Relaxed surfaces of Ca3TeO6 (P21/c)

Miller indices refer to the conventional cell with roughly a = 5.6 Å, b = 5.8 Å, c = 9.7 Å, beta = 124.7°. A slab's termination, or an adsorbate's site, needn't be the most stable one. Unless it was free, the lattice is the bulk crystal's, which may come from another functional.

A (001) slab (12 Ca, 24 O and 4 Te atoms), relaxed in r2SCAN with the first 16 atoms held:
40
Lattice="5.5658 0 0 0 5.8116 0 0 0 29.8251" pbc="T T F"
Ca 0.122 3.225 11.764
O 3.445 2.591 11.927
O 1.875 4.499 13.168
O 1.255 1.869 13.333
Ca 0.041 0 13.73
Te 2.824 2.906 13.73
O 4.393 3.943 14.127
O 3.773 1.312 14.292
O 2.203 3.221 15.533
Ca 5.527 2.586 15.696
Ca 2.925 5.492 15.776
O 0.683 0.315 15.938
O 4.678 4.218 17.18
O 4.059 1.037 17.344
Te 0.062 0 17.742
Ca 2.845 2.906 17.742
O 2.23 3.239 7.576
O 0.542 0.308 7.888
Ca 0.22 2.604 7.895
Ca 2.69 5.334 7.913
O 4.655 4.176 9.17
O 3.923 0.945 9.343
Ca 2.84 2.873 9.691
Te 5.543 5.804 9.699
O 1.59 4.81 10.096
O 0.891 1.645 10.199
O 4.977 5.502 11.523
Ca 2.727 0.316 11.679
O 1.623 4.758 18.17
O 1.023 1.589 18.294
O 5.026 5.524 19.579
Ca 2.732 0.27 19.749
O 3.564 2.545 19.839
Ca 0.206 3.256 19.82
O 1.404 1.795 21.264
O 1.834 4.386 21.272
Te 2.975 2.873 21.586
Ca 5.551 0.095 21.9
O 4.417 3.977 22.005
O 3.739 1.374 22.385

A (011) slab (36 Ca, 72 O and 12 Te atoms), relaxed in r2SCAN with the first 44 atoms held:
120
Lattice="11.1316 0 0 5.5245 9.907 0 0 0 29.1399" pbc="T T F"
Ca 5.525 3.089 12.217
Ca 11.09 3.089 12.217
Ca 8.287 8.042 12.217
Ca 13.853 8.042 12.217
O 6.453 6.817 12.95
O 12.019 6.817 12.95
Ca 8.207 4.933 13.158
Ca 13.772 4.933 13.158
O 2.12 0.108 13.257
O 7.686 0.108 13.257
O 4.311 1.67 13.497
O 9.877 1.67 13.497
O 1.792 2.774 13.609
O 7.358 2.774 13.609
Ca 5.403 9.512 13.676
Ca 10.969 9.512 13.676
O 4.883 4.692 13.767
O 10.448 4.692 13.767
O 9.501 7.268 13.963
O 15.066 7.268 13.963
Te 2.742 1.384 14.57
Te 8.307 1.384 14.57
Te 5.504 6.338 14.57
Te 11.07 6.338 14.57
O 7.073 5.407 15.177
O 12.639 5.407 15.177
O 6.125 7.983 15.373
O 11.691 7.983 15.373
Ca 5.605 3.163 15.464
Ca 11.171 3.163 15.464
O 9.215 9.901 15.531
O 14.781 9.901 15.531
O 1.172 1.098 15.643
O 6.738 1.098 15.643
O 3.363 2.66 15.883
O 8.929 2.66 15.883
Ca 8.367 7.742 15.982
Ca 13.933 7.742 15.982
O 4.555 5.858 16.19
O 10.12 5.858 16.19
Ca 2.721 4.633 16.923
Ca 8.287 4.633 16.923
Ca 5.483 9.586 16.923
Ca 11.049 9.586 16.923
Ca 11.496 6.086 7.807
O 1.02 0.206 8.209
O 6.52 0.357 8.262
O 12.678 4.051 8.347
Ca 2.325 1.976 8.526
O 7.983 3.531 8.573
Ca 13.856 8.777 8.644
Ca 8.185 8.39 8.669
O 4.298 4.944 8.757
Ca 10.367 2.906 8.943
O 10.553 8.01 8.938
Ca 5.788 3.11 8.977
O 10.044 5.172 9.005
O 7.461 6.285 8.981
O 3.863 0.545 9.125
O 13.1 6.556 9.133
O 4.84 8.18 9.134
O 9.547 0.808 9.208
Te 13.85 4.88 9.798
Te 11.057 9.725 9.764
Te 5.516 9.796 9.837
Te 8.343 4.87 9.864
O 11.862 1.631 10.408
O 3.421 3.136 10.391
Ca 5.596 6.492 10.451
O 7.078 8.928 10.567
O 12.649 8.968 10.558
O 5.964 1.503 10.658
O 6.702 4.436 10.822
Ca 11.121 6.616 10.843
O 9.233 3.441 10.926
O 12.377 4.647 11.031
Ca 8.311 1.259 11.247
O 3.537 5.893 11.235
O 8.904 6.078 11.258
Ca 2.924 1.126 11.363
O 10.1 9.176 11.391
O 15.678 9.5 11.498
O 6.461 3.175 17.642
O 12.04 3.499 17.749
Ca 2.559 1.642 17.777
Ca 8.304 1.509 17.893
O 13.235 6.597 17.882
O 7.47 6.782 17.905
O 9.763 8.028 18.109
O 12.906 9.234 18.214
Ca 11.019 6.059 18.297
O 15.437 8.239 18.318
O 10.651 1.265 18.482
O 3.93 3.747 18.573
O 9.49 3.707 18.582
O 4.753 1.137 18.732
Ca 5.412 6.183 18.689
O 7.587 9.539 18.748
Te 5.492 2.879 19.303
Te 8.29 7.795 19.342
Te 13.796 7.805 19.276
Te 11.082 2.95 19.376
O 7.068 1.96 19.932
O 1.62 2.223 20.015
O 6.167 4.495 20.006
O 9.039 6.119 20.007
O 12.095 7.503 20.135
O 11.587 4.665 20.202
O 14.678 6.39 20.159
Ca 16.351 9.565 20.163
Ca 11.773 9.769 20.197
O 6.71 7.731 20.382
Ca 8.284 3.898 20.496
Ca 2.823 4.285 20.471
Ca 3.159 0.792 20.614
O 14.156 9.144 20.567
O 9.462 8.624 20.793
O 10.095 2.411 20.878
O 4.463 2.562 20.931
Ca 10.644 6.589 21.332

A (10-2) slab (18 Ca, 36 O and 6 Te atoms), relaxed in r2SCAN:
60
Lattice="5.8116 0 0 0 9.7884 0 0 0 28.7065" pbc="T T F"
Ca 5.663 0.386 8.06
O 3.966 2.089 8.118
O 5.49 7.987 8.431
O 1.96 0.205 8.737
O 1.126 5.564 8.653
Ca 5.356 3.787 8.817
Ca 3.162 7.962 8.917
O 4.186 5.755 9.168
Te 2.978 1.527 9.718
O 1.402 2.679 9.717
Te 0.013 6.612 9.742
O 4.395 0.236 9.867
O 1.584 7.517 10.476
O 3.957 2.938 10.63
Ca 2.558 4.858 10.609
O 0.241 5.208 11.113
O 4.793 7.578 11.058
Ca 0.319 9.484 11.202
O 2.365 0.763 11.423
Ca 0.045 3.065 11.92
Ca 2.933 8.187 12.192
O 3.148 5.922 12.711
O 5.465 1.055 12.957
Ca 5.493 6.394 13.095
O 1.83 3.53 13.192
Ca 3.191 1.643 13.404
O 0.975 8.473 13.365
O 4.484 3.807 13.756
O 4.155 8.744 13.991
Te 2.865 4.782 14.217
Te 5.771 9.677 14.489
O 1.249 5.715 14.715
O 1.578 0.863 14.951
Ca 0.286 3.028 15.302
O 3.881 5.986 15.341
O 4.736 1.141 15.515
Ca 2.587 8.065 15.612
O 2.559 3.616 15.749
O 0.242 8.537 15.995
Ca 0.027 6.272 16.515
Ca 2.95 1.606 16.786
O 5.27 3.907 17.283
Ca 3.225 4.975 17.505
O 1.888 6.881 17.649
O 3.146 9.251 17.593
O 1.051 1.733 18.076
Ca 5.464 9.601 18.098
O 4.49 6.942 18.23
O 1.489 4.435 18.839
O 4.308 1.992 18.99
Te 0.072 3.144 18.988
Te 2.919 7.847 18.965
O 1.281 8.704 19.539
Ca 0.256 6.497 19.789
Ca 2.45 0.884 19.89
O 4.866 4.466 19.97
O 4.032 8.895 20.054
O 2.584 6.472 20.275
O 1.06 2.582 20.589
Ca 2.757 4.284 20.647

A (010) slab (12 Ca, 24 O and 4 Te atoms), relaxed in r2SCAN:
40
Lattice="5.5658 0 0 -0.0413 8.0233 0 0 0 26.9246" pbc="T T F"
O 4.5 4.669 7.722
O 1.637 3.694 8.235
Ca 2.797 5.575 8.863
O 4.991 2.164 8.961
Te -0.005 4.014 9.094
Ca 5.485 0.01 9.197
O 0.579 5.898 9.459
Ca 2.78 2.287 9.564
O 3.527 7.532 10.184
O 4.021 4.33 10.33
O 0.96 3.592 10.813
O 1.206 0.511 10.905
O 3.412 1.795 11.733
Ca 5.478 5.852 11.688
Te 2.725 8.007 11.907
Ca 2.756 3.985 12.172
O 2.137 6.206 12.247
Ca 0.068 2.037 12.298
O 4.338 7.578 12.858
O 4.612 4.51 13.397
O 1.85 0.498 13.528
O 1.576 3.567 14.066
Ca 2.83 6.049 14.627
O 4.941 2.194 14.677
Ca 5.519 7.997 14.752
Te 5.529 3.995 15.017
Ca 2.716 1.84 15.237
O 0.609 5.806 15.191
O 3.969 4.523 16.02
O 3.722 7.604 16.111
O 1.259 0.318 16.594
O 0.765 3.52 16.741
Ca -0.024 6.298 17.361
O 3.382 1.886 17.466
Ca 2.681 4.022 17.728
Te 2.798 0.002 17.831
O 2.188 6.176 17.963
Ca 0.035 1.563 18.061
O 4.399 7.706 18.69
O 1.738 0.658 19.203

A (10-1) slab (12 Ca, 24 O and 4 Te atoms), relaxed in r2SCAN:
40
Lattice="5.8116 0 0 0 8.0234 0 0 0 25.8003" pbc="T T F"
O 5.249 4.265 7.739
O 2.556 1.87 8.035
O 4.634 0.134 8.055
Ca 3.232 4.098 8.448
Ca 0.145 2.311 8.46
Ca 0.131 6.189 8.468
O 2.555 6.386 8.464
Te 2.928 0.19 8.803
O 1.152 0.305 9.528
O 1.334 3.687 10.057
O 4.4 3.253 10.335
O 3.579 0.247 10.571
O 5.396 5.82 10.739
Ca 5.751 0.074 11.421
Te 5.805 4.032 11.397
Ca 2.663 2.227 11.49
Ca 3.14 6.141 11.721
O 0.36 2.26 12.128
O 1.458 4.706 12.522
O 4.554 4.434 12.841
O 1.648 7.673 12.959
O 4.364 7.401 13.278
O 3.266 1.823 13.672
Ca 0.235 5.965 14.079
Ca 5.569 1.857 14.31
Te 2.899 0.052 14.403
Ca 2.845 4.01 14.379
O 2.49 6.287 15.061
O 0.673 3.836 15.229
O 1.494 0.831 15.465
O 4.239 0.396 15.743
O 4.058 3.778 16.272
Te 0.023 3.894 16.997
Ca 3.051 1.772 17.34
O 5.461 5.721 17.336
Ca 3.037 5.918 17.333
Ca 0.326 8.009 17.352
O 1.728 3.949 17.745
O 5.462 2.213 17.765
O 2.343 7.841 18.061

A (11-1) slab (18 Ca, 36 O and 6 Te atoms), relaxed in r2SCAN with the first 20 atoms held:
60
Lattice="8.0234 0 0 0.0287 8.0469 0 0 0 26.0285" pbc="T T F"
O 5.869 7.491 11.53
O 0.61 5.481 11.784
O 3.664 5.866 11.788
O 1.843 3.012 11.965
Te 0.043 3.676 12.203
Ca 4.055 3.676 12.203
Ca 0.057 7.699 12.203
Te 4.069 7.699 12.203
O 6.266 4.339 12.44
O 4.446 1.485 12.617
O 7.5 1.87 12.622
O 2.269 7.908 12.876
Ca 2.022 5.769 13.926
O 4.636 7.203 13.989
Ca 2.09 1.87 14.057
O 0.448 4.011 14.052
Ca 6.02 1.284 14.368
O 3.502 3.998 14.437
O 7.69 7.19 14.374
Ca 6.116 5.432 14.499
O 5.678 3.809 7.404
O 0.398 1.596 7.819
O 1.814 7.341 7.918
O 3.63 2.017 7.972
Ca 7.903 3.79 8.018
Ca 4.055 7.872 8.073
O 6.215 0.193 8.448
Te 4.093 3.788 8.35
Te 0.066 7.882 8.359
O 2.207 4.043 8.692
O 4.237 5.664 8.73
O 7.733 6.026 8.703
Ca 1.978 1.929 9.849
Ca 2.101 6.016 9.968
O 0.412 0.235 10.14
O 4.692 3.375 10.076
O 7.674 3.35 10.313
Ca 6.046 5.527 10.333
O 3.501 0.152 10.391
Ca 6.098 1.542 10.479
O 5.854 3.303 15.63
O 0.64 1.263 15.832
O 3.623 1.687 15.821
O 1.867 6.845 15.954
Te 4.022 3.515 16.25
Te 0.068 7.509 16.226
Ca 4.118 7.547 16.231
Ca 0.12 3.477 16.274
O 6.272 0.158 16.432
O 7.486 5.706 16.598
O 4.441 5.344 16.686
O 2.259 3.756 16.974
Ca 2.118 1.448 17.916
O 4.574 3.02 18.044
Ca 2.248 6.002 18.015
O 0.446 7.78 18.09
Ca 6.142 4.771 18.196
Ca 6.164 1.408 18.311
O 7.517 3.098 18.403
O 3.512 7.79 18.359

A (11-3) slab (24 Ca, 48 O and 8 Te atoms), relaxed in r2SCAN with the first 32 atoms held:
80
Lattice="8.047 0 0 0.319 11.3792 0 0 0 26.4059" pbc="T T F"
O 2.564 5.802 11.094
Ca 2.271 8.314 11.613
Ca 6.169 8.464 11.648
Ca 0.188 0.011 11.786
Te 4.212 0.011 11.786
O 2.377 0.587 11.797
Ca 0.348 5.701 11.786
Te 4.371 5.701 11.786
O 6.365 10.815 11.774
Ca 2.573 2.938 11.924
Ca 6.471 3.088 11.959
O 6.179 5.6 12.478
O 4.706 1.675 12.648
O 4.035 7.293 12.809
O 0.564 3.661 12.871
O 3.714 4.593 13.227
O 1.178 9.659 13.178
O 4.328 10.592 13.535
O 0.858 6.959 13.597
O 7.914 1.198 13.758
O 6.761 8.652 13.928
Ca 6.468 11.165 14.447
Ca 2.32 11.314 14.482
O 2.196 2.287 14.609
Te 0.362 2.862 14.62
Ca 4.385 2.862 14.62
O 6.575 3.437 14.632
Te 0.521 8.551 14.62
Ca 4.545 8.551 14.62
Ca 6.77 5.789 14.758
Ca 2.621 5.938 14.793
O 2.329 8.451 15.312
O 0.521 4.116 7.604
O 0.466 1.182 8.04
O 4.148 5.518 8.109
O 7.936 6.964 8.053
O 6.32 2.789 8.453
Ca 6.441 5.247 8.456
Ca 4.373 7.753 8.645
Ca 1.919 5.574 8.654
O 6.555 9.195 8.78
Te 0.165 2.831 8.924
Ca 4.186 3.23 8.866
O 2.12 8.094 8.862
Ca 6.494 0.278 9.111
Te 0.254 8.491 9.052
Ca 2.153 0.39 9.373
O 2.047 2.806 9.535
O 0.756 10.219 9.703
O 4.381 0.846 9.984
O 7.835 4.36 10.093
O 5.145 6.816 10.411
O 7.728 1.713 10.482
O 4.647 4.06 10.842
O 8.162 7.777 10.765
O 4.009 9.751 10.895
O 0.884 4.501 15.511
O 4.777 6.476 15.641
O 8.293 10.193 15.564
O 4.892 1.16 15.924
O 7.795 7.436 15.995
O 5.105 9.893 16.313
O 0.193 2.027 16.422
O 4.137 4.034 16.703
O 2.526 0.067 16.871
Ca 2.42 2.483 17.033
Ca 6.127 2.595 17.294
Te 4.639 5.761 17.354
Te 4.408 0.042 17.482
O 2.773 6.159 17.543
Ca 0.706 11.023 17.54
O 6.384 5.057 17.626
Ca 0.52 6.499 17.761
Ca 2.973 8.678 17.752
O 6.3 0.084 17.953
Ca 6.498 9.005 17.95
O 0.745 8.734 18.297
O 4.108 1.691 18.366
O 5.003 7.288 18.353
O 4.372 10.136 18.802

A (111) slab (24 Ca, 48 O and 8 Te atoms), relaxed in r2SCAN:
80
Lattice="8.047 0 0 -0.3761 11.337 0 0 0 26.0634" pbc="T T F"
O 3.381 4.409 7.647
O 0.322 2.13 7.798
O -0.179 7.917 7.789
O 3.731 9.544 8.035
O 5.658 11.306 8.215
Ca 6.032 8.746 8.498
Ca 6.489 2.726 8.645
Ca -0.02 5.914 8.57
Ca 0.176 0.193 8.69
O 5.842 5.024 8.683
Ca 1.657 8.654 8.706
Ca 2.103 2.792 8.766
Te 4.019 5.586 8.906
Te 3.915 11.197 8.897
O 2.303 6.441 9.032
O 2.016 11.238 9.123
O 4.297 1.748 9.179
O 4.77 7.172 9.694
O 0.489 4.014 10.065
O 7.434 9.629 10.159
O 7.428 1.447 10.471
O 3.762 4.698 10.52
O 4.256 10.617 10.632
O -0.207 6.856 10.721
O 1.787 8.682 11.061
O 1.931 2.106 11.395
Ca 1.818 5.814 11.431
Ca 4.199 2.711 11.469
Ca 5.904 5.799 11.514
Te 0.132 2.847 11.564
Ca 3.993 8.486 11.581
O 6.377 3.535 11.742
Te -0.042 8.538 11.656
Ca 2.064 11.144 11.744
Ca 6.172 11.184 11.929
O 6.166 8.405 12.22
O 0.161 10.197 12.634
O 0.795 4.229 12.751
O 3.605 6.608 12.84
O 4.672 1.055 12.936
O 7.863 1.739 13.127
O 0.506 7.523 13.223
O 3.317 9.903 13.313
O 3.951 3.935 13.43
O 5.993 5.726 13.843
Ca 5.987 2.947 14.134
Ca 2.047 2.987 14.319
O 5.781 10.597 14.321
Te 4.154 5.593 14.408
Ca 0.118 5.645 14.482
Ca 6.254 8.333 14.55
Te 3.979 11.284 14.499
Ca 0.289 0.084 14.594
Ca 2.293 8.317 14.632
O 2.556 0.689 14.669
O 2.324 5.449 15.002
O 4.318 7.276 15.342
O 7.903 3.514 15.431
O 0.349 9.434 15.543
O 5.107 1.347 15.592
O 4.724 4.503 15.904
O 3.622 10.118 15.998
O 7.389 6.96 16.37
O 0.191 1.047 16.884
O 2.095 2.894 16.94
O 1.808 7.69 17.032
Te 0.196 2.934 17.167
Te 0.093 8.545 17.157
Ca 2.385 0.002 17.297
Ca 6.046 0.068 17.418
Ca 4.312 2.602 17.374
Ca 2.455 5.477 17.357
O 6.316 9.108 17.38
Ca 4.131 8.217 17.493
Ca 6.126 5.385 17.565
O 6.5 2.825 17.849
O 0.38 4.587 18.028
O 4.165 0.664 18.265
O 4.291 6.214 18.275
O 0.731 9.723 18.416
